Relaxed structures: I4/mcm Ir3Si(001) on P-1 HfZrO4(001) [baddeleyite (001)]

1 cell of Ir3Si(001) on 1 of HfZrO4(001), with [010] along [100]; the film is strained by −0.6% and −2.1% in the plane and +1.1% along its normal. The learned potential PET-MAD placed the film on the substrate, for up to three pairs of terminations. DFT then relaxed up to 6 Å on each side of the interface, with the rest of the substrate held and the rest of the film rigid, and the same atoms of each slab alone.

The interface (8 Hf, 18 Ir, 32 O, 6 Si and 8 Zr atoms), relaxed in r2SCAN+rVV10:
72
Lattice="5.1182 0 0 0.0125 5.1936 0 0 0 46.08" pbc="T T F"
O 2.811 3.72 6.977
O 5.106 1.075 7.32
Zr 1.569 5.01 7.873
Hf 3.939 2.479 8.154
O 0.357 3.677 8.636
O 2.361 1.356 9.043
O 2.75 3.999 9.547
O 4.689 1.725 10.084
Hf 1.266 2.856 10.459
Zr 3.507 0.26 10.84
O 0.067 4.308 11.204
O 1.918 1.36 11.799
O 2.393 3.861 12.109
O 4.216 0.894 12.795
Zr 0.838 4.999 13.07
Hf 3.048 2.41 13.498
O 4.775 3.48 13.775
O 1.483 1.296 14.479
O 1.979 3.943 14.695
O 3.805 1.758 15.398
Hf 0.415 2.828 15.675
Zr 2.624 0.239 16.103
O 4.364 4.344 16.379
O 1.045 1.368 17.091
O 1.555 3.859 17.307
O 3.354 0.883 18.019
Zr 5.094 4.988 18.294
Hf 2.185 2.399 18.722
O 3.913 3.469 18.999
O 0.621 1.284 19.703
O 1.117 3.932 19.919
O 2.943 1.747 20.622
Hf 4.67 2.817 20.899
Zr 1.762 0.228 21.327
O 3.502 4.333 21.602
O 0.189 1.352 22.307
O 0.685 3.851 22.563
O 2.516 0.902 23.213
Zr 4.233 4.982 23.529
Hf 1.317 2.36 23.955
O 3.015 3.505 24.248
O 4.883 1.262 24.891
O 0.26 3.906 25.248
O 2.121 1.641 25.808
Hf 3.794 2.775 26.077
Zr 0.91 0.212 26.647
O 2.673 4.174 27.004
O 4.459 1.424 27.414
Si 3.001 4.399 28.701
Si 4.812 1.714 29.075
Ir 0.216 4.125 29.126
Ir 1.985 1.233 29.199
Ir 3.29 3.084 30.688
Ir 3.997 0.49 31.034
Ir 0.732 2.428 31.325
Ir 1.483 4.971 31.333
Si 2.536 3.896 33.135
Si 4.868 1.363 33.175
Ir 2.442 1.513 33.168
Ir 4.914 4.109 33.176
Ir 0.801 0.534 35.183
Ir 4.005 2.478 35.188
Ir 1.446 3.133 35.186
Ir 3.372 5.075 35.184
Ir 2.402 1.502 37.173
Si 4.964 1.502 37.165
Si 2.415 4.1 37.161
Ir 4.97 4.104 37.173
Ir 4.024 0.561 39.12
Ir 0.778 2.443 39.119
Ir 3.338 3.158 39.119
Ir 1.476 5.04 39.117

The strained slab of I4/mcm Ir3Si(001) alone (18 Ir and 6 Si atoms), relaxed in r2SCAN+rVV10:
24
Lattice="5.1182 0 0 0.0125 5.1936 0 0 0 23.04" pbc="T T F"
Si 0.018 1.329 6.545
Si 2.279 3.923 6.544
Ir 2.611 1.523 6.552
Ir 4.805 4.125 6.552
Ir 0.83 2.483 8.482
Ir 1.474 5.08 8.485
Ir 4.023 0.547 8.636
Ir 3.388 3.144 8.636
Ir 2.394 1.507 10.56
Si 5.017 1.566 10.573
Ir 5.022 4.101 10.559
Si 2.398 4.162 10.574
Ir 0.824 0.53 12.579
Ir 4.027 2.475 12.583
Ir 1.469 3.129 12.582
Ir 3.395 5.071 12.58
Ir 2.424 1.498 14.568
Si 4.986 1.498 14.56
Si 2.438 4.097 14.557
Ir 4.993 4.101 14.569
Ir 4.046 0.557 16.515
Ir 0.8 2.44 16.515
Ir 3.361 3.154 16.515
Ir 1.499 5.036 16.513

The interface (8 Hf, 18 Ir, 32 O, 6 Si and 8 Zr atoms), relaxed in r2SCAN+rVV10:
72
Lattice="5.1182 0 0 0.0125 5.1936 0 0 0 46.08" pbc="T T F"
O 3.239 4.133 7.037
O 0.469 1.612 7.357
Hf 2.005 2.866 7.961
Zr 4.379 0.219 8.165
O 0.769 4.178 8.701
O 2.803 1.336 9.097
O 3.156 3.843 9.619
O 5.11 0.973 10.136
Zr 1.675 5.004 10.53
Hf 3.931 2.415 10.913
O 0.477 3.546 11.277
O 2.356 1.329 11.863
O 2.816 3.974 12.18
O 4.668 1.769 12.851
Hf 1.277 2.839 13.128
Zr 3.487 0.25 13.556
O 0.108 4.355 13.831
O 1.907 1.379 14.544
O 2.418 3.871 14.76
O 4.216 0.894 15.472
Zr 0.838 4.999 15.747
Hf 3.048 2.41 16.175
O 4.775 3.48 16.452
O 1.483 1.296 17.156
O 1.979 3.943 17.372
O 3.805 1.758 18.075
Hf 0.415 2.828 18.352
Zr 2.624 0.239 18.78
O 4.364 4.344 19.055
O 1.045 1.368 19.767
O 1.555 3.859 19.983
O 3.354 0.883 20.696
Zr 5.094 4.988 20.971
Hf 2.185 2.399 21.399
O 3.913 3.469 21.676
O 0.629 1.279 22.363
O 1.113 3.929 22.621
O 2.954 1.734 23.29
Hf 4.655 2.827 23.588
Zr 1.771 0.239 24.009
O 3.481 4.297 24.347
O 0.203 1.371 24.942
O 0.699 3.9 25.279
O 2.525 0.908 25.914
Zr 4.235 5.036 26.272
Hf 1.367 2.461 26.558
O 3.212 3.337 26.962
O 5.012 1.356 27.434
Si 3.098 3.67 28.663
Ir 0.723 3.857 29.004
Ir 2.688 0.738 29.088
Si 0.294 1.08 29.071
Ir 3.93 2.648 30.604
Ir 4.579 0.042 31.11
Ir 1.361 1.991 31.128
Ir 2.082 4.533 31.246
Si 0.417 1.004 33.09
Ir 2.997 1.079 33.09
Si 3.127 3.467 33.059
Ir 0.397 3.615 33.087
Ir 1.377 0.073 35.098
Ir 4.58 2.018 35.103
Ir 2.021 2.673 35.101
Ir 3.947 4.615 35.099
Si 0.421 1.041 37.08
Ir 2.977 1.042 37.088
Ir 0.427 3.644 37.088
Si 2.99 3.64 37.076
Ir 4.599 0.101 39.035
Ir 1.353 1.983 39.034
Ir 3.913 2.698 39.034
Ir 2.051 4.58 39.032

The interface (8 Hf, 18 Ir, 32 O, 6 Si and 8 Zr atoms), relaxed in r2SCAN+rVV10:
72
Lattice="5.1182 0 0 0.0125 5.1936 0 0 0 46.08" pbc="T T F"
O 2.811 3.72 6.965
O 5.106 1.075 7.308
Zr 1.569 5.01 7.862
Hf 3.939 2.479 8.143
O 0.357 3.677 8.624
O 2.361 1.356 9.031
O 2.75 3.999 9.536
O 4.689 1.725 10.072
Hf 1.266 2.856 10.447
Zr 3.507 0.26 10.828
O 0.067 4.308 11.192
O 1.918 1.36 11.788
O 2.393 3.861 12.097
O 4.216 0.894 12.784
Zr 0.838 4.999 13.059
Hf 3.048 2.41 13.487
O 4.775 3.48 13.764
O 1.483 1.296 14.467
O 1.979 3.943 14.683
O 3.805 1.758 15.387
Hf 0.415 2.828 15.664
Zr 2.624 0.239 16.092
O 4.364 4.344 16.367
O 1.045 1.368 17.079
O 1.555 3.859 17.295
O 3.354 0.883 18.007
Zr 5.094 4.988 18.283
Hf 2.185 2.399 18.71
O 3.913 3.469 18.988
O 0.621 1.284 19.691
O 1.117 3.932 19.907
O 2.943 1.747 20.611
Hf 4.67 2.817 20.888
Zr 1.762 0.228 21.316
O 3.502 4.333 21.591
O 0.186 1.356 22.294
O 0.684 3.856 22.557
O 2.505 0.885 23.204
Zr 4.221 4.971 23.531
Hf 1.307 2.362 23.931
O 3.041 3.467 24.217
O 4.905 1.225 24.891
O 0.28 3.87 25.269
O 2.162 1.635 25.757
Hf 3.761 2.764 26.116
Zr 1.037 0.178 26.57
O 2.84 4.385 26.831
O 4.993 1.772 27.385
Ir 0.421 3.157 28.939
Ir 2.949 3.888 28.914
Ir 4.908 0.537 29.075
Ir 2.321 1.272 29.173
Si 1.304 2.256 31.038
Ir 3.889 2.369 30.992
Ir 1.326 4.704 30.978
Si 3.849 4.827 30.991
Ir 2.951 0.611 32.987
Ir 0.391 1.27 32.987
Ir 2.293 3.206 33.05
Ir 4.852 3.882 33.041
Si 1.325 2.248 35.023
Ir 3.891 2.246 35.034
Ir 1.333 4.84 35.028
Si 3.893 4.842 35.024
Ir 4.844 0.62 37.024
Ir 2.285 1.273 37.017
Ir 0.369 3.216 37.028
Ir 2.929 3.87 37.02
Ir 3.878 2.243 39.025
Ir 1.341 4.844 39.026
Si 1.322 2.237 39.071
Si 3.9 4.833 39.069

The strained slab of I4/mcm Ir3Si(001) alone (18 Ir and 6 Si atoms), relaxed in r2SCAN+rVV10:
24
Lattice="5.1182 0 0 0.0125 5.1936 0 0 0 23.04" pbc="T T F"
Ir 4.752 0.555 6.515
Ir 2.196 1.303 6.508
Ir 0.361 3.153 6.514
Ir 2.921 3.9 6.503
Si 1.288 2.23 8.479
Ir 3.841 2.238 8.459
Ir 1.291 4.833 8.46
Si 3.839 4.819 8.475
Ir 2.889 0.605 10.463
Ir 0.33 1.271 10.462
Ir 2.237 3.201 10.465
Ir 4.798 3.868 10.463
Si 1.28 2.24 12.472
Ir 3.845 2.237 12.483
Ir 1.287 4.831 12.477
Si 3.847 4.833 12.473
Ir 4.799 0.611 14.473
Ir 2.239 1.264 14.466
Ir 0.324 3.208 14.476
Ir 2.884 3.862 14.469
Si 1.277 2.228 16.52
Ir 3.833 2.235 16.473
Ir 1.296 4.835 16.475
Si 3.855 4.825 16.518
